Relaxed structures from a DFT study of these cases:
- H2O adsorbed on a full inhibitor layer of methoxytrimethylsilane (bound by SiMe3(OMe) → SiC4H11O* + ½ H2; 2.5 per nm²) on bare Ru(0001)
- the reaction C4H11OSi* + H2O → SiMe3(OMe) + OH* at a full inhibitor layer of methoxytrimethylsilane (bound by SiMe3(OMe) → SiC4H11O* + ½ H2; 2.5 per nm²) on bare Ru(0001)

They can include metastable forms and reference structures, such as a clean host or a free molecule. Learned potentials proposed many of the starting structures, and made any amorphous part.

A slab (C16H44O4Ru100Si4), relaxed in r2SCAN+rVV10 with the first 50 atoms held:
168
Lattice="13.485 0 0 -6.7425 11.6784 0 0 0 27.5" pbc="T T F"
Ru 0 1.557 6
Ru 2.697 1.557 6
Ru 5.394 1.557 6
Ru 8.091 1.557 6
Ru 10.788 1.557 6
Ru -1.349 3.893 6
Ru 1.348 3.893 6
Ru 4.045 3.893 6
Ru 6.742 3.893 6
Ru 9.439 3.893 6
Ru -2.697 6.229 6
Ru 0 6.229 6
Ru 2.697 6.229 6
Ru 5.394 6.229 6
Ru 8.091 6.229 6
Ru -4.046 8.564 6
Ru -1.349 8.564 6
Ru 1.348 8.564 6
Ru 4.045 8.564 6
Ru 6.742 8.564 6
Ru -5.394 10.9 6
Ru -2.697 10.9 6
Ru 0 10.9 6
Ru 2.697 10.9 6
Ru 5.394 10.9 6
Ru 1.348 0.779 8.126
Ru 4.045 0.779 8.126
Ru 6.742 0.779 8.126
Ru 9.439 0.779 8.126
Ru 12.136 0.779 8.126
Ru 0 3.114 8.126
Ru 2.697 3.114 8.126
Ru 5.394 3.114 8.126
Ru 8.091 3.114 8.126
Ru 10.788 3.114 8.126
Ru -1.349 5.45 8.126
Ru 1.348 5.45 8.126
Ru 4.045 5.45 8.126
Ru 6.742 5.45 8.126
Ru 9.439 5.45 8.126
Ru -2.697 7.786 8.126
Ru 0 7.786 8.126
Ru 2.697 7.786 8.126
Ru 5.394 7.786 8.126
Ru 8.091 7.786 8.126
Ru -4.046 10.121 8.126
Ru -1.349 10.121 8.126
Ru 1.348 10.121 8.126
Ru 4.045 10.121 8.126
Ru 6.742 10.121 8.126
Ru 8.065 1.546 10.209
Ru 5.394 1.559 10.24
Ru 4.045 3.882 10.241
Ru 6.745 3.893 10.247
Ru -2.701 6.229 10.229
Ru -0.009 6.234 10.248
Ru 2.694 6.241 10.24
Ru 8.108 6.226 10.196
Ru -5.386 10.911 10.23
Ru 0.01 10.907 10.231
Ru 5.385 10.906 10.242
Ru 0.003 1.553 10.262
Ru 2.705 1.554 10.268
Ru 10.783 1.555 10.269
Ru -1.355 3.902 10.256
Ru 1.351 3.888 10.257
Ru 9.444 3.894 10.257
Ru 5.412 6.235 10.253
Ru 6.747 8.547 10.251
Ru -4.049 8.554 10.264
Ru -1.35 8.561 10.263
Ru 1.348 8.555 10.258
Ru 4.044 8.566 10.265
Ru -2.694 10.893 10.26
Ru 2.704 10.913 10.261
Ru 4.064 0.733 12.344
Ru 1.368 0.795 12.283
Ru 12.182 0.761 12.338
Ru -0.004 3.113 12.295
Ru 2.67 3.075 12.306
Ru 8.106 3.115 12.327
Ru 10.777 3.16 12.309
Ru -1.312 5.435 12.348
Ru 1.339 5.443 12.287
Ru 6.72 5.419 12.328
Ru 4.054 5.468 12.295
Ru 9.425 5.455 12.284
Ru -2.693 7.757 12.291
Ru 2.696 7.821 12.288
Ru 5.362 7.804 12.347
Ru 8.087 7.81 12.345
Ru -4.027 10.084 12.301
Ru -1.327 10.124 12.274
Ru 1.369 10.102 12.291
Ru 4.015 10.109 12.295
Ru 6.769 10.114 12.271
Ru 6.737 0.761 12.358
Ru -0.009 7.833 12.351
Ru 9.486 0.763 12.504
Ru 5.331 3.159 12.516
C 8.026 1.481 13.762
C 5.487 4.76 13.831
H 8.102 2.659 14.055
C -0.068 4.979 14.076
H 4.448 5.267 14.086
C 7.873 9.102 14.078
H 1.077 5.165 14.157
H 7.164 10.014 14.154
O 12.142 0.54 14.535
O 4.375 0.728 14.539
H -0.159 3.958 14.502
H -4.662 9.501 14.491
O -0.08 7.715 14.63
Si 10.45 0.885 14.655
Si 4.684 2.418 14.664
H 2.206 3.015 14.714
O 5.456 7.854 14.665
H 7.777 1.131 14.771
H 5.936 4.795 14.828
H 0.007 9.755 14.843
H 10.814 3.373 14.934
H 3.447 7.508 14.856
H 0.618 0.574 15.09
H -2.937 6.598 15.087
H 8.035 5.866 15.188
H -2.743 10.554 15.303
C -0.335 1.005 15.414
H -0.243 2.095 15.381
C 3.067 3.09 15.397
Si -0.514 6.254 15.354
Si 6.97 8.113 15.372
C 0.201 8.859 15.441
H 2.656 0.033 15.473
C 4.335 7.552 15.495
H 3.3 10.281 15.506
C -2.998 11.597 15.513
C 10.444 2.549 15.562
H 3.168 4.141 15.682
H 1.25 8.856 15.746
H 9.436 2.826 15.877
H 6.844 3.007 15.854
C -2.277 6.351 15.924
C 3.148 11.281 15.921
C 7.708 6.525 15.996
H 4.466 6.581 15.987
C 5.902 2.525 16.121
H 2.086 11.381 16.162
H 2.804 2.523 16.298
H -2.616 5.4 16.343
H 4.197 8.329 16.251
H -0.443 8.87 16.327
H 12.931 0.688 16.438
H 4.101 0.189 16.513
H 6.14 1.526 16.5
H 11.071 2.504 16.46
H 1.661 6.138 16.54
H 6.974 5.995 16.612
H 8.567 6.741 16.636
H 5.995 10.042 16.584
H -2.387 7.116 16.7
C 0.612 6.05 16.838
H 5.462 3.094 16.946
C 6.654 9.214 16.857
H 3.714 11.369 16.855
H 7.597 9.642 17.21
H 0.481 5.055 17.275
H 0.42 6.783 17.625
H 6.202 8.682 17.698

A slab (C16H46O5Ru100Si4), relaxed in r2SCAN+rVV10 with the first 50 atoms held:
171
Lattice="13.485 0 0 -6.7425 11.6784 0 0 0 27.5" pbc="T T F"
Ru 0 1.557 6
Ru 2.697 1.557 6
Ru 5.394 1.557 6
Ru 8.091 1.557 6
Ru 10.788 1.557 6
Ru -1.349 3.893 6
Ru 1.348 3.893 6
Ru 4.045 3.893 6
Ru 6.742 3.893 6
Ru 9.439 3.893 6
Ru -2.697 6.229 6
Ru 0 6.229 6
Ru 2.697 6.229 6
Ru 5.394 6.229 6
Ru 8.091 6.229 6
Ru -4.046 8.564 6
Ru -1.349 8.564 6
Ru 1.348 8.564 6
Ru 4.045 8.564 6
Ru 6.742 8.564 6
Ru -5.394 10.9 6
Ru -2.697 10.9 6
Ru 0 10.9 6
Ru 2.697 10.9 6
Ru 5.394 10.9 6
Ru 1.348 0.779 8.126
Ru 4.045 0.779 8.126
Ru 6.742 0.779 8.126
Ru 9.439 0.779 8.126
Ru 12.136 0.779 8.126
Ru 0 3.114 8.126
Ru 2.697 3.114 8.126
Ru 5.394 3.114 8.126
Ru 8.091 3.114 8.126
Ru 10.788 3.114 8.126
Ru -1.349 5.45 8.126
Ru 1.348 5.45 8.126
Ru 4.045 5.45 8.126
Ru 6.742 5.45 8.126
Ru 9.439 5.45 8.126
Ru -2.697 7.786 8.126
Ru 0 7.786 8.126
Ru 2.697 7.786 8.126
Ru 5.394 7.786 8.126
Ru 8.091 7.786 8.126
Ru -4.046 10.121 8.126
Ru -1.349 10.121 8.126
Ru 1.348 10.121 8.126
Ru 4.045 10.121 8.126
Ru 6.742 10.121 8.126
Ru 8.066 1.545 10.208
Ru 5.392 1.558 10.239
Ru 4.045 3.885 10.243
Ru 6.744 3.887 10.245
Ru -2.694 6.226 10.24
Ru -0.008 6.235 10.246
Ru 2.699 6.244 10.239
Ru 5.406 6.23 10.244
Ru 8.098 6.227 10.199
Ru -4.059 8.557 10.242
Ru 6.742 8.559 10.246
Ru -5.387 10.904 10.242
Ru 0.007 10.905 10.232
Ru 0.002 1.553 10.261
Ru 2.704 1.558 10.265
Ru 10.781 1.553 10.264
Ru -1.357 3.903 10.256
Ru 1.355 3.889 10.252
Ru 9.442 3.889 10.252
Ru -1.35 8.556 10.272
Ru 1.348 8.555 10.263
Ru 4.045 8.566 10.264
Ru -2.7 10.89 10.262
Ru 2.701 10.915 10.264
Ru 5.388 10.909 10.252
Ru 4.055 0.731 12.342
Ru 1.371 0.794 12.275
Ru 12.164 0.797 12.336
Ru -0.003 3.113 12.29
Ru 2.666 3.077 12.307
Ru 8.105 3.104 12.328
Ru 10.775 3.158 12.305
Ru 1.348 5.448 12.276
Ru 6.713 5.421 12.32
Ru 9.433 5.413 12.273
Ru 4.062 5.49 12.317
Ru -2.735 7.778 12.308
Ru -0.009 7.829 12.347
Ru 2.717 7.826 12.297
Ru 5.391 7.809 12.302
Ru 8.103 7.753 12.316
Ru -4.04 10.08 12.301
Ru -1.316 10.139 12.274
Ru 1.366 10.098 12.294
Ru 4.018 10.091 12.299
Ru 6.744 10.133 12.297
Ru 6.727 0.754 12.353
Ru -1.298 5.418 12.354
Ru 9.479 0.767 12.511
Ru 5.325 3.156 12.518
C 8 1.46 13.768
C 5.487 4.764 13.829
H 8.068 2.634 14.059
C 0.01 4.993 14.068
H 1.175 5.113 14.1
H 4.458 5.304 14.102
C -4.439 8.227 14.183
H -3.428 7.796 14.412
H -4.375 9.315 14.417
O 4.298 0.721 14.545
H -0.095 3.972 14.488
O 6.738 10.22 14.484
O 12.12 0.716 14.618
O -0.229 7.745 14.608
H 6.053 10.916 14.629
Si 10.373 0.882 14.686
Si 4.645 2.406 14.654
H 2.186 3.082 14.692
H 6.362 9.34 14.732
H 7.737 1.102 14.771
H 5.934 4.778 14.826
H -0.624 9.744 14.873
H 0.56 1.23 15.083
H 8.41 5.102 15.067
O 6.312 7.742 15.105
H 10.558 3.352 15.186
H 2.469 0.047 15.269
C 3.045 3.124 15.38
Si -0.293 6.252 15.39
C -0.073 8.941 15.375
H 0.984 9.216 15.42
H 3.419 10.185 15.426
H -2.903 10.603 15.404
C -0.443 1.361 15.497
H -2.697 5.903 15.494
Si 7.943 7.515 15.528
H 4.312 7.566 15.459
C -3.201 11.652 15.482
H -0.658 2.426 15.576
C 10.213 2.46 15.722
H 3.184 4.169 15.666
H 6.817 2.921 15.858
C 8.185 5.716 15.946
C 3.194 11.158 15.874
H 9.173 2.641 16.001
C 5.246 7.497 16.022
C 5.851 2.49 16.122
H 2.053 6.487 16.118
H 2.126 11.169 16.109
C -1.923 6.058 16.247
H 2.757 2.564 16.278
H 7.268 5.323 16.395
H -0.47 8.803 16.387
H 3.743 0.33 16.498
H -0.501 0.903 16.49
H 6.033 1.488 16.522
H 5.323 6.497 16.459
C 1.112 6.259 16.627
H 10.785 2.371 16.651
H 8.978 5.583 16.681
H -2.188 6.931 16.85
H 5.239 8.239 16.827
H 3.744 11.255 16.817
H 5.429 3.096 16.93
H -1.92 5.185 16.907
H 7.936 9.573 16.921
H 1.214 5.275 17.092
C 8.188 8.522 17.093
H 0.972 6.992 17.425
H -4.251 8.478 17.408
H 7.582 8.155 17.926

A slab (C16H46O5Ru100Si4), relaxed in r2SCAN+rVV10 with the first 50 atoms held:
171
Lattice="13.485 0 0 -6.7425 11.6784 0 0 0 27.5" pbc="T T F"
Ru 0 1.557 6
Ru 2.697 1.557 6
Ru 5.394 1.557 6
Ru 8.091 1.557 6
Ru 10.788 1.557 6
Ru -1.349 3.893 6
Ru 1.348 3.893 6
Ru 4.045 3.893 6
Ru 6.742 3.893 6
Ru 9.439 3.893 6
Ru -2.697 6.229 6
Ru 0 6.229 6
Ru 2.697 6.229 6
Ru 5.394 6.229 6
Ru 8.091 6.229 6
Ru -4.046 8.564 6
Ru -1.349 8.564 6
Ru 1.348 8.564 6
Ru 4.045 8.564 6
Ru 6.742 8.564 6
Ru -5.394 10.9 6
Ru -2.697 10.9 6
Ru 0 10.9 6
Ru 2.697 10.9 6
Ru 5.394 10.9 6
Ru 1.348 0.779 8.126
Ru 4.045 0.779 8.126
Ru 6.742 0.779 8.126
Ru 9.439 0.779 8.126
Ru 12.136 0.779 8.126
Ru 0 3.114 8.126
Ru 2.697 3.114 8.126
Ru 5.394 3.114 8.126
Ru 8.091 3.114 8.126
Ru 10.788 3.114 8.126
Ru -1.349 5.45 8.126
Ru 1.348 5.45 8.126
Ru 4.045 5.45 8.126
Ru 6.742 5.45 8.126
Ru 9.439 5.45 8.126
Ru -2.697 7.786 8.126
Ru 0 7.786 8.126
Ru 2.697 7.786 8.126
Ru 5.394 7.786 8.126
Ru 8.091 7.786 8.126
Ru -4.046 10.121 8.126
Ru -1.349 10.121 8.126
Ru 1.348 10.121 8.126
Ru 4.045 10.121 8.126
Ru 6.742 10.121 8.126
Ru 8.066 1.545 10.209
Ru 5.392 1.558 10.239
Ru 4.045 3.885 10.243
Ru 6.744 3.888 10.246
Ru -2.693 6.226 10.24
Ru -0.007 6.235 10.246
Ru 2.699 6.244 10.239
Ru 5.406 6.23 10.245
Ru 8.098 6.227 10.199
Ru -4.059 8.557 10.242
Ru 6.742 8.559 10.245
Ru -5.387 10.903 10.241
Ru 0.007 10.905 10.232
Ru 0.002 1.553 10.262
Ru 2.704 1.559 10.264
Ru 10.782 1.553 10.265
Ru -1.357 3.903 10.257
Ru 1.355 3.889 10.252
Ru 9.442 3.888 10.252
Ru -1.35 8.556 10.271
Ru 1.348 8.556 10.263
Ru 4.045 8.566 10.264
Ru -2.701 10.89 10.262
Ru 2.701 10.915 10.264
Ru 5.388 10.909 10.252
Ru 4.055 0.731 12.342
Ru 1.371 0.794 12.274
Ru 12.164 0.796 12.336
Ru -0.002 3.113 12.29
Ru 2.666 3.076 12.306
Ru 8.105 3.104 12.328
Ru 10.776 3.158 12.305
Ru 1.349 5.447 12.275
Ru 6.712 5.421 12.321
Ru 9.433 5.412 12.273
Ru 4.062 5.49 12.317
Ru -2.737 7.778 12.308
Ru -0.01 7.831 12.346
Ru 2.717 7.826 12.297
Ru 5.391 7.809 12.302
Ru 8.102 7.753 12.316
Ru -4.039 10.08 12.3
Ru -1.316 10.139 12.273
Ru 1.366 10.098 12.293
Ru 4.018 10.091 12.299
Ru 6.744 10.133 12.297
Ru 6.727 0.754 12.353
Ru -1.297 5.419 12.355
Ru 9.48 0.766 12.512
Ru 5.324 3.157 12.521
C 8 1.458 13.769
C 5.487 4.765 13.83
H 8.07 2.632 14.06
C 0.016 4.995 14.069
H 1.181 5.117 14.099
H 4.457 5.306 14.103
C -4.437 8.227 14.181
H -3.425 7.797 14.411
H -4.373 9.316 14.413
O 4.297 0.723 14.547
H -0.086 3.974 14.491
O 6.739 10.221 14.483
O 12.122 0.716 14.618
O -0.235 7.748 14.606
H 6.054 10.917 14.63
Si 10.375 0.879 14.687
Si 4.639 2.409 14.656
H 2.174 3.063 14.702
H 6.364 9.341 14.731
H 7.737 1.101 14.772
H 5.935 4.781 14.827
H -0.613 9.751 14.866
H 0.56 1.245 15.067
H 8.404 5.103 15.07
O 6.315 7.745 15.105
H 10.554 3.348 15.185
H 2.471 0.041 15.273
C 3.037 3.122 15.383
Si -0.289 6.256 15.389
C -0.075 8.943 15.373
H 0.985 9.208 15.43
H 3.434 10.181 15.425
H -2.897 10.601 15.401
C -0.438 1.359 15.496
H -2.688 5.883 15.495
Si 7.946 7.518 15.527
H 4.317 7.569 15.467
C -3.198 11.649 15.484
H -0.664 2.421 15.592
C 10.211 2.457 15.722
H 3.168 4.172 15.655
H 6.822 2.885 15.86
C 8.185 5.719 15.948
C 3.199 11.152 15.871
H 9.171 2.636 16.001
C 5.253 7.505 16.027
C 5.838 2.5 16.129
H 2.063 6.473 16.092
H 2.129 11.153 16.098
C -1.917 6.051 16.248
H 2.762 2.572 16.292
H 7.27 5.33 16.404
H -0.483 8.809 16.382
H 3.748 0.324 16.5
H -0.478 0.886 16.483
H 5.333 6.509 16.472
H 5.975 1.507 16.568
C 1.123 6.279 16.617
H 10.783 2.37 16.652
H 8.983 5.588 16.68
H -2.192 6.925 16.844
H 5.248 8.254 16.827
H 3.741 11.253 16.818
H 5.431 3.151 16.909
H -1.906 5.182 16.913
H 7.936 9.576 16.921
H 1.215 5.311 17.118
C 8.194 8.527 17.091
H 1.003 7.044 17.389
H -4.242 8.488 17.397
H 7.597 8.157 17.929

A slab (C16H44O4Ru100Si4), relaxed in r2SCAN+rVV10 with the first 50 atoms held:
168
Lattice="13.485 0 0 -6.7425 11.6784 0 0 0 27.5" pbc="T T F"
Ru 0 1.557 6
Ru 2.697 1.557 6
Ru 5.394 1.557 6
Ru 8.091 1.557 6
Ru 10.788 1.557 6
Ru -1.349 3.893 6
Ru 1.348 3.893 6
Ru 4.045 3.893 6
Ru 6.742 3.893 6
Ru 9.439 3.893 6
Ru -2.697 6.229 6
Ru 0 6.229 6
Ru 2.697 6.229 6
Ru 5.394 6.229 6
Ru 8.091 6.229 6
Ru -4.046 8.564 6
Ru -1.349 8.564 6
Ru 1.348 8.564 6
Ru 4.045 8.564 6
Ru 6.742 8.564 6
Ru -5.394 10.9 6
Ru -2.697 10.9 6
Ru 0 10.9 6
Ru 2.697 10.9 6
Ru 5.394 10.9 6
Ru 1.348 0.779 8.126
Ru 4.045 0.779 8.126
Ru 6.742 0.779 8.126
Ru 9.439 0.779 8.126
Ru 12.136 0.779 8.126
Ru 0 3.114 8.126
Ru 2.697 3.114 8.126
Ru 5.394 3.114 8.126
Ru 8.091 3.114 8.126
Ru 10.788 3.114 8.126
Ru -1.349 5.45 8.126
Ru 1.348 5.45 8.126
Ru 4.045 5.45 8.126
Ru 6.742 5.45 8.126
Ru 9.439 5.45 8.126
Ru -2.697 7.786 8.126
Ru 0 7.786 8.126
Ru 2.697 7.786 8.126
Ru 5.394 7.786 8.126
Ru 8.091 7.786 8.126
Ru -4.046 10.121 8.126
Ru -1.349 10.121 8.126
Ru 1.348 10.121 8.126
Ru 4.045 10.121 8.126
Ru 6.742 10.121 8.126
Ru 8.066 1.546 10.209
Ru 5.392 1.558 10.241
Ru 4.046 3.885 10.245
Ru 6.744 3.891 10.247
Ru -2.698 6.229 10.231
Ru -0.005 6.234 10.247
Ru 2.697 6.243 10.242
Ru 8.101 6.223 10.193
Ru 6.748 8.554 10.246
Ru -5.388 10.909 10.237
Ru 0.007 10.907 10.232
Ru 5.385 10.905 10.24
Ru 0.005 1.555 10.264
Ru 2.706 1.557 10.266
Ru 10.782 1.554 10.263
Ru -1.354 3.901 10.257
Ru 1.353 3.888 10.257
Ru 9.445 3.895 10.253
Ru 5.406 6.234 10.25
Ru -4.054 8.561 10.251
Ru -1.347 8.562 10.266
Ru 1.351 8.555 10.263
Ru 4.045 8.562 10.267
Ru -2.701 10.894 10.265
Ru 2.7 10.915 10.259
Ru 6.722 10.142 12.248
Ru 4.06 0.731 12.346
Ru 1.363 0.78 12.285
Ru 12.185 0.757 12.339
Ru -0.004 3.116 12.297
Ru 2.671 3.079 12.309
Ru 8.108 3.114 12.326
Ru 10.774 3.161 12.308
Ru -1.305 5.429 12.343
Ru 1.344 5.445 12.287
Ru 6.72 5.42 12.326
Ru 9.433 5.434 12.276
Ru 4.056 5.478 12.307
Ru -2.698 7.77 12.282
Ru 2.704 7.824 12.294
Ru 5.417 7.826 12.344
Ru 8.115 7.786 12.316
Ru -4.059 10.073 12.326
Ru -1.317 10.128 12.275
Ru 1.362 10.101 12.294
Ru 4.024 10.106 12.294
Ru 6.736 0.762 12.358
Ru -0.001 7.828 12.353
Ru 9.484 0.763 12.5
Ru 5.33 3.16 12.517
C 8.024 1.481 13.761
C 5.486 4.768 13.829
H 8.102 2.659 14.054
C -0.051 4.954 14.063
H 1.095 5.145 14.147
H 4.446 5.295 14.087
C -4.848 8.613 14.22
H -4.789 9.73 14.335
O 12.14 0.534 14.535
O 4.373 0.721 14.541
H -0.136 3.927 14.478
O -0.187 7.694 14.632
O 5.75 7.971 14.635
H -3.919 8.195 14.646
Si 10.447 0.88 14.653
Si 4.683 2.412 14.663
H 2.206 3.014 14.699
H 7.777 1.132 14.769
H 5.919 4.794 14.833
H 10.824 3.368 14.94
H 3.72 7.848 14.882
H -0.249 9.731 14.885
H 0.614 0.592 15.087
H -2.957 6.1 15.183
H 8.011 5.668 15.336
H -2.778 10.557 15.32
C -0.341 1.02 15.407
H -0.261 2.11 15.36
C 3.064 3.087 15.388
Si -0.501 6.203 15.362
Si 7.286 8.045 15.37
C 0.066 8.844 15.445
H 2.65 0.063 15.495
C 4.622 7.769 15.495
H 3.231 10.282 15.504
C -3.007 11.606 15.525
C 10.444 2.544 15.56
H 3.166 4.136 15.674
H 1.134 8.925 15.659
H 9.434 2.827 15.868
H 6.833 3.023 15.861
C 3.135 11.285 15.923
C -2.242 6.162 16.007
H 4.657 6.774 15.95
C 5.901 2.518 16.12
C 7.697 6.38 16.104
H 2.088 11.43 16.203
H 2.793 2.518 16.286
H 4.596 8.531 16.277
H 12.927 0.716 16.436
H 1.725 6.245 16.445
H -0.498 8.786 16.381
H 6.538 10.165 16.41
H 4.108 0.198 16.519
H 6.158 1.517 16.479
H 11.061 2.493 16.464
H 6.842 5.959 16.64
H -2.457 7.062 16.591
H -2.402 5.297 16.657
C 0.703 6.065 16.791
H 8.511 6.486 16.826
C 7.079 9.284 16.764
H 3.738 11.345 16.837
H 5.452 3.062 16.957
H -5.424 9.613 17.116
H 0.672 5.055 17.21
H 0.491 6.767 17.601
H 6.541 8.877 17.624

A slab (C12H34O4Ru100Si3), relaxed in r2SCAN+rVV10 with the first 50 atoms held:
153
Lattice="13.485 0 0 -6.7425 11.6784 0 0 0 27.5" pbc="T T F"
Ru 0 1.557 6
Ru 2.697 1.557 6
Ru 5.394 1.557 6
Ru 8.091 1.557 6
Ru 10.788 1.557 6
Ru -1.349 3.893 6
Ru 1.348 3.893 6
Ru 4.045 3.893 6
Ru 6.742 3.893 6
Ru 9.439 3.893 6
Ru -2.697 6.229 6
Ru 0 6.229 6
Ru 2.697 6.229 6
Ru 5.394 6.229 6
Ru 8.091 6.229 6
Ru -4.046 8.564 6
Ru -1.349 8.564 6
Ru 1.348 8.564 6
Ru 4.045 8.564 6
Ru 6.742 8.564 6
Ru -5.394 10.9 6
Ru -2.697 10.9 6
Ru 0 10.9 6
Ru 2.697 10.9 6
Ru 5.394 10.9 6
Ru 1.348 0.779 8.126
Ru 4.045 0.779 8.126
Ru 6.742 0.779 8.126
Ru 9.439 0.779 8.126
Ru 12.136 0.779 8.126
Ru 0 3.114 8.126
Ru 2.697 3.114 8.126
Ru 5.394 3.114 8.126
Ru 8.091 3.114 8.126
Ru 10.788 3.114 8.126
Ru -1.349 5.45 8.126
Ru 1.348 5.45 8.126
Ru 4.045 5.45 8.126
Ru 6.742 5.45 8.126
Ru 9.439 5.45 8.126
Ru -2.697 7.786 8.126
Ru 0 7.786 8.126
Ru 2.697 7.786 8.126
Ru 5.394 7.786 8.126
Ru 8.091 7.786 8.126
Ru -4.046 10.121 8.126
Ru -1.349 10.121 8.126
Ru 1.348 10.121 8.126
Ru 4.045 10.121 8.126
Ru 6.742 10.121 8.126
Ru 8.066 1.549 10.21
Ru 5.394 1.562 10.239
Ru 6.744 3.894 10.25
Ru -2.7 6.229 10.229
Ru -0.009 6.238 10.244
Ru 2.696 6.244 10.244
Ru 5.406 6.227 10.249
Ru 8.103 6.234 10.205
Ru 6.742 8.553 10.243
Ru -5.394 10.9 10.215
Ru 0.012 10.906 10.231
Ru 0.007 1.556 10.275
Ru 2.698 1.563 10.273
Ru 10.775 1.554 10.266
Ru -1.361 3.897 10.257
Ru 1.353 3.889 10.26
Ru 4.042 3.882 10.255
Ru 9.44 3.892 10.252
Ru -4.047 8.567 10.256
Ru -1.346 8.557 10.258
Ru 1.347 8.556 10.261
Ru 4.04 8.566 10.26
Ru -2.701 10.893 10.254
Ru 2.696 10.916 10.264
Ru 5.39 10.898 10.259
Ru 1.336 0.735 12.323
Ru 4.07 0.735 12.328
Ru 12.135 0.806 12.333
Ru -0.015 3.132 12.298
Ru 2.66 3.081 12.323
Ru 8.105 3.106 12.332
Ru 10.768 3.153 12.303
Ru -1.319 5.423 12.335
Ru 1.335 5.455 12.281
Ru 4.061 5.489 12.317
Ru 6.71 5.452 12.349
Ru 9.428 5.458 12.286
Ru 8.094 7.737 12.289
Ru -2.722 7.772 12.286
Ru 2.718 7.822 12.295
Ru 5.402 7.837 12.293
Ru -4.033 10.074 12.283
Ru -1.333 10.123 12.271
Ru 1.366 10.102 12.291
Ru 4.027 10.088 12.309
Ru 6.761 10.107 12.309
Ru 6.714 0.752 12.352
Ru -0.013 7.827 12.351
Ru 9.479 0.76 12.519
Ru 5.328 3.164 12.514
C 7.994 1.454 13.756
C 5.488 4.768 13.844
O -5.809 11.053 13.943
H 8.083 2.62 14.068
C -0.07 5.001 14.058
H 4.466 5.3 14.121
H 1.056 5.27 14.16
O 4.274 0.723 14.512
H -0.101 3.982 14.489
H 6.904 11.302 14.478
O 12.147 0.759 14.625
Si 4.64 2.402 14.643
H 2.192 3.16 14.585
O -0.084 7.7 14.619
Si 10.403 0.735 14.707
H 7.711 1.079 14.746
H 5.961 4.798 14.83
H -3.03 6.775 14.986
H 0.614 9.589 14.992
H 0.465 1.62 15.091
H -1.149 9.402 15.146
H -3.207 10.596 15.128
C 3.027 3.144 15.31
Si -0.62 6.257 15.323
C -0.182 8.928 15.343
H 3.618 9.972 15.276
H 10.232 3.167 15.372
C -0.545 1.563 15.502
C -3.189 11.634 15.469
H 2.521 0.299 15.554
H -0.95 2.571 15.591
H 3.18 4.174 15.638
C -2.414 6.373 15.796
C 3.317 10.9 15.771
C 10.052 2.202 15.857
H 6.753 2.993 15.902
H -2.81 5.383 16.042
H 2.247 10.827 15.987
C 5.829 2.455 16.12
H 9.009 2.192 16.176
H 2.671 2.562 16.169
H 4.058 0.023 16.438
H 6.101 1.441 16.425
H -0.061 8.748 16.416
H -0.517 1.1 16.494
H 1.462 6.049 16.658
H -2.535 7.008 16.679
H 3.848 10.978 16.726
H 10.661 2.147 16.763
C 0.392 6.006 16.878
H 5.357 2.943 16.977
H 0.179 5.017 17.297
H 0.174 6.738 17.658
